Relaxed surfaces of LaIr2Si (I41/amd)

Miller indices refer to the conventional cell with roughly a = 4.1 Å, c = 35.8 Å. A slab's termination, or an adsorbate's site, needn't be the most stable one. Unless it was free, the lattice is the bulk crystal's, which may come from another functional.

A (001) slab (8 Ir, 4 La and 4 Si atoms), relaxed in RPBE:
16
Lattice="4.1814 0 0 0 4.1814 0 0 0 31.9483" pbc="T T F"
Ir 0 3.136 7.993
La 2.091 1.045 8.689
Si 0 3.136 10.277
Ir 0 1.045 11.508
Ir 2.091 3.136 11.495
Si 2.091 1.045 12.786
La 0 3.136 14.195
Ir 2.091 1.045 15.195
Ir 2.091 3.136 16.753
La 0 1.045 17.753
Si 2.091 3.136 19.162
Ir 0 3.136 20.441
Ir 2.091 1.045 20.453
Si 0 1.045 21.671
La 2.091 3.136 23.259
Ir 0 1.045 23.955

A (001) slab with H added as an adsorbate (1 H, 32 Ir, 16 La and 16 Si atoms), relaxed in RPBE with the first 32 atoms held:
65
Lattice="8.3628 0 0 0 8.3628 0 0 0 31.9483" pbc="T T F"
Ir 0 3.136 6.743
Ir 4.181 3.136 6.743
Ir 0 7.317 6.743
Ir 4.181 7.317 6.743
La 2.091 1.045 7.439
La 6.272 1.045 7.439
La 2.091 5.227 7.439
La 6.272 5.227 7.439
Si 0 3.136 9.027
Si 4.181 3.136 9.027
Si 0 7.317 9.027
Si 4.181 7.317 9.027
Ir 2.091 3.136 10.245
Ir 6.272 3.136 10.245
Ir 2.091 7.317 10.245
Ir 6.272 7.317 10.245
Ir 0 1.045 10.258
Ir 4.181 1.045 10.258
Ir 0 5.227 10.258
Ir 4.181 5.227 10.258
Si 2.091 1.045 11.536
Si 6.272 1.045 11.536
Si 2.091 5.227 11.536
Si 6.272 5.227 11.536
La 0 3.136 12.945
La 4.181 3.136 12.945
La 0 7.317 12.945
La 4.181 7.317 12.945
Ir 2.091 1.045 13.945
Ir 6.272 1.045 13.945
Ir 2.091 5.227 13.945
Ir 6.272 5.227 13.945
Ir 2.086 3.133 15.514
Ir 6.277 3.133 15.514
Ir 2.085 7.321 15.513
Ir 6.278 7.321 15.513
La 0 1.046 16.513
La 4.181 1.045 16.493
La 0 5.226 16.49
La 4.181 5.228 16.498
Si 2.103 3.149 17.923
Si 6.259 3.149 17.923
Si 2.104 7.307 17.923
Si 6.259 7.307 17.923
Ir 2.109 1.046 19.183
Ir 6.253 1.046 19.183
Ir 4.181 3.135 19.212
Ir 0 3.15 19.173
Ir 2.089 5.228 19.225
Ir 6.274 5.228 19.225
Ir 0 7.304 19.172
Ir 4.181 7.321 19.212
Si 0 1.045 20.368
Si 4.181 1.046 20.443
Si 0 5.229 20.435
Si 4.181 5.227 20.456
La 2.06 3.106 22.084
La 6.303 3.106 22.084
La 2.06 7.353 22.082
La 6.303 7.353 22.082
Ir 4.181 1.045 22.721
Ir 0 5.234 22.713
Ir 4.181 5.235 22.726
Ir 0 1.061 22.769
H 0 1.076 24.429

A (001) slab with CO added as an adsorbate (1 C, 32 Ir, 16 La, 1 O and 16 Si atoms), relaxed in RPBE with the first 32 atoms held:
66
Lattice="8.3628 0 0 0 8.3628 0 0 0 31.9483" pbc="T T F"
Ir 0 3.136 6.743
Ir 4.181 3.136 6.743
Ir 0 7.317 6.743
Ir 4.181 7.317 6.743
La 2.091 1.045 7.439
La 6.272 1.045 7.439
La 2.091 5.227 7.439
La 6.272 5.227 7.439
Si 0 3.136 9.027
Si 4.181 3.136 9.027
Si 0 7.317 9.027
Si 4.181 7.317 9.027
Ir 2.091 3.136 10.245
Ir 6.272 3.136 10.245
Ir 2.091 7.317 10.245
Ir 6.272 7.317 10.245
Ir 0 1.045 10.258
Ir 4.181 1.045 10.258
Ir 0 5.227 10.258
Ir 4.181 5.227 10.258
Si 2.091 1.045 11.536
Si 6.272 1.045 11.536
Si 2.091 5.227 11.536
Si 6.272 5.227 11.536
La 0 3.136 12.945
La 4.181 3.136 12.945
La 0 7.317 12.945
La 4.181 7.317 12.945
Ir 2.091 1.045 13.945
Ir 6.272 1.045 13.945
Ir 2.091 5.227 13.945
Ir 6.272 5.227 13.945
Ir 2.083 3.138 15.512
Ir 6.28 3.138 15.512
Ir 2.082 7.316 15.512
Ir 6.28 7.316 15.512
La 0 1.046 16.516
La 4.181 1.046 16.486
La 0 5.227 16.495
La 4.181 5.227 16.503
Si 2.095 3.137 17.919
Si 6.268 3.137 17.919
Si 2.095 7.318 17.919
Si 6.268 7.318 17.919
Ir 2.098 1.046 19.204
Ir 6.264 1.046 19.204
Ir 0 3.141 19.193
Ir 4.181 3.131 19.199
Ir 2.086 5.227 19.209
Ir 6.277 5.227 19.21
Ir 0 7.313 19.192
Ir 4.181 7.324 19.199
Si 0 1.045 20.415
Si 4.182 1.046 20.439
Si 0 5.227 20.43
Si 4.181 5.228 20.423
La 2.096 3.14 22.029
La 6.265 3.141 22.03
La 2.095 7.317 22.027
La 6.266 7.316 22.028
Ir 4.18 1.047 22.719
Ir -0.001 5.229 22.708
Ir 4.18 5.229 22.706
Ir 8.36 1.05 22.879
C 8.361 1.052 24.764
O 8.362 1.051 25.934

A (001) slab (8 Ir, 4 La and 4 Si atoms), relaxed in r2SCAN:
16
Lattice="4.1425 0 0 0 4.1425 0 0 0 31.7759" pbc="T T F"
Ir 2.071 3.107 8
La 0 1.036 8.645
Si 2.071 3.107 10.259
Ir 2.071 1.036 11.455
Ir 0 3.107 11.468
Si 0 1.036 12.726
La 2.071 3.107 14.135
Ir 0 1.036 15.114
Ir 2.071 1.036 16.661
La 0 3.107 17.641
Si 2.071 1.036 19.05
Ir 0 1.036 20.321
Ir 2.071 3.107 20.308
Si 0 3.107 21.517
La 2.071 1.036 23.131
Ir 0 3.107 23.776

A (116) slab (32 Ir, 16 La and 16 Si atoms), relaxed in r2SCAN:
64
Lattice="5.8584 0 0 0 19.7555 0 0 0 25.017" pbc="T T F"
Si 2.142 4.093 7.95
Si 3.717 13.971 7.95
Ir 3.544 8.426 8.342
Ir 2.315 18.303 8.342
La 5.06 5.363 8.454
La 0.798 15.241 8.454
La 0.723 9.305 8.638
La 5.136 19.183 8.638
Ir 2.182 6.273 8.739
Ir 3.677 16.15 8.739
Ir 0.702 2.441 8.751
Ir 3.659 2.475 8.755
Ir 5.157 12.318 8.751
Ir 2.199 12.353 8.755
Si 2.196 0.675 9.317
Si 3.663 10.553 9.317
Si 5.119 2.839 10.55
Si 0.739 12.717 10.55
Ir 0.732 7.04 10.779
Ir 5.126 16.918 10.779
La 2.185 4.095 11.093
La 3.673 13.972 11.093
Ir 0.737 1.032 11.237
Ir 3.653 1.032 11.23
La 3.646 7.897 11.174
Ir 2.205 10.909 11.23
Ir 5.121 10.91 11.237
La 2.212 17.775 11.174
Ir 5.145 4.999 11.494
Ir 0.713 14.877 11.494
Si 0.728 9.127 11.905
Si 5.131 19.005 11.905
Si 2.201 1.508 13.112
Si 3.657 11.385 13.112
Ir 3.642 5.636 13.523
Ir 2.216 15.513 13.523
La 5.142 2.738 13.843
Ir 2.192 9.603 13.78
Ir 5.134 9.603 13.787
La 0.717 12.615 13.843
Ir 0.724 19.481 13.787
Ir 3.667 19.48 13.78
La 0.744 6.54 13.924
La 5.114 16.418 13.924
Ir 2.197 3.594 14.238
Ir 3.661 13.472 14.238
Si 3.668 7.796 14.467
Si 2.19 17.674 14.467
Si 5.125 0.082 15.7
Si 0.733 9.96 15.7
Ir 0.748 4.362 16.278
Ir 2.228 8.194 16.266
Ir 5.128 8.159 16.262
Ir 5.111 14.24 16.278
Ir 0.73 18.037 16.262
Ir 3.631 18.072 16.266
La 2.206 1.33 16.379
La 3.652 11.208 16.379
La 3.727 5.272 16.563
La 2.131 15.15 16.563
Ir 5.244 2.209 16.675
Ir 0.615 12.087 16.675
Si 0.787 6.542 17.067
Si 5.071 16.419 17.067

A (114) slab (32 Ir, 16 La and 16 Si atoms), relaxed in r2SCAN:
64
Lattice="5.8584 0 0 2.9292 18.6381 0 0 0 27.3641" pbc="T T F"
Si 5.115 5.507 7.958
La 2.137 6.897 8.34
Ir 5.014 7.71 8.568
Ir 0.785 4.046 8.971
Ir 3.612 4.036 8.97
Ir 5.223 0.148 9.153
La 2.222 1.017 9.312
Si 3.709 14.465 9.326
La 6.649 15.781 9.677
Si 5.132 2.391 9.8
Ir 3.68 16.726 9.831
Ir 3.664 8.99 10.374
Ir 5.135 12.937 10.359
Ir 2.202 12.976 10.358
La 6.561 9.98 10.636
Si 2.195 4.743 10.711
La 5.108 6.099 11.033
Si 3.647 11.235 11.139
Ir 2.201 7.033 11.301
Ir 0.731 3.042 11.631
Ir 3.672 3.048 11.637
Ir 5.129 17.799 11.752
La 5.144 0.055 12.033
Si 6.591 13.574 12.081
La 3.672 14.911 12.445
Si 2.205 1.388 12.573
Ir 6.576 15.853 12.724
Ir 2.209 11.878 12.999
Ir 5.107 11.879 13.003
Ir 6.573 8.015 13.176
Si 5.132 3.788 13.417
La 3.674 8.904 13.459
La 2.184 5.13 13.905
Si 6.584 10.246 13.947
Ir 5.144 6.02 14.188
Ir 0.752 2.156 14.361
Ir 3.65 2.157 14.365
Ir 8.07 16.82 14.64
Si 3.653 12.646 14.792
La 5.116 17.762 14.919
Si 5.125 0.46 15.283
La 6.573 13.979 15.331
Ir 3.659 14.874 15.612
Ir 2.187 10.987 15.727
Ir 5.128 10.993 15.734
Ir 3.658 7.002 16.063
Si 2.212 2.8 16.225
La 6.609 7.935 16.331
La 5.156 4.055 16.729
Si 3.664 9.291 16.653
Ir 0.723 1.097 17.005
Ir 3.656 1.058 17.006
Ir 2.194 5.044 16.99
Ir 5.107 15.947 17.533
Si 6.585 11.643 17.564
La 7.997 16.892 17.688
Si 5.079 18.208 18.038
La 3.636 13.018 18.053
Ir 6.494 13.886 18.211
Ir 2.246 9.999 18.394
Ir 5.073 9.989 18.393
Ir 6.703 6.325 18.796
La 3.721 7.138 19.024
Si 6.602 8.528 19.406

A (118) slab (40 Ir, 20 La and 20 Si atoms), relaxed in r2SCAN:
80
Lattice="5.8584 0 0 2.9292 21.2213 0 0 0 28.2124" pbc="T T F"
Ir 5.134 3.009 7.959
Si 5.079 8.428 8.192
La 2.234 3.604 8.394
Ir 3.639 6.688 8.786
Ir 6.591 6.72 8.795
La 2.135 9.616 8.858
Si 5.129 4.896 9.177
Ir 6.49 12.63 9.166
Ir 5.11 10.474 9.274
Si 6.612 18.131 9.421
La 3.633 13.485 9.609
Ir 5.124 16.427 10.065
Ir 8.052 16.406 10.061
La 3.72 19.294 10.056
Ir 2.273 1.193 10.208
Si 6.579 14.585 10.448
Ir 6.577 20.217 10.443
La 5.191 1.895 10.53
Si 2.197 6.814 10.614
Ir 0.733 4.935 11.09
Ir 3.67 4.943 11.105
La 5.12 7.989 11.299
Ir 3.662 10.962 11.415
Si 2.21 3.101 11.568
Ir 2.224 8.839 11.825
La 6.569 11.733 11.917
Si 3.658 16.563 11.882
Ir 2.174 14.716 12.397
Ir 5.13 14.71 12.394
La 6.593 17.75 12.566
Ir 8.036 20.656 12.553
Si 3.646 12.873 12.835
Si 5.133 5.16 13.014
La 2.216 0.271 13.085
Ir 3.638 18.595 13.072
Ir 0.732 3.296 13.462
Ir 3.682 3.289 13.459
La 2.196 6.316 13.796
Si 5.138 1.409 13.884
Ir 6.585 9.235 13.893
Ir 5.132 7.135 14.319
Si 6.578 14.96 14.328
La 3.662 10.053 14.416
Ir 2.177 13.08 14.753
Ir 5.126 13.073 14.751
La 3.642 16.098 15.127
Ir 5.15 18.995 15.14
Si 6.584 11.209 15.199
Si 2.212 3.497 15.378
La 8.053 19.841 15.647
Ir 6.61 16.935 15.66
Ir 0.729 1.659 15.818
Ir 3.684 1.653 15.816
La 5.147 4.637 16.295
Si 5.129 21.028 16.331
Ir 3.634 7.53 16.387
Si 3.648 13.268 16.645
Ir 2.197 5.407 16.798
La 6.596 8.38 16.913
Ir 2.189 11.426 17.108
Ir 5.125 11.435 17.122
Si 3.661 9.555 17.598
La 6.526 14.475 17.683
Si 5.138 1.785 17.764
Ir 8.069 17.373 17.77
Ir 3.585 15.176 18.004
Ir 3.663 21.164 18.147
La 5.068 18.296 18.157
Ir 6.594 21.184 18.152
La 2.225 2.884 18.603
Si 8.034 19.46 18.792
Ir 6.607 5.895 18.939
Ir 5.226 3.74 19.046
Si 6.588 11.473 19.035
La 3.724 6.754 19.354
Ir 5.125 9.649 19.417
Ir 2.219 9.681 19.427
La 3.624 12.766 19.819
Si 6.638 7.941 20.02
Ir 6.583 13.36 20.253
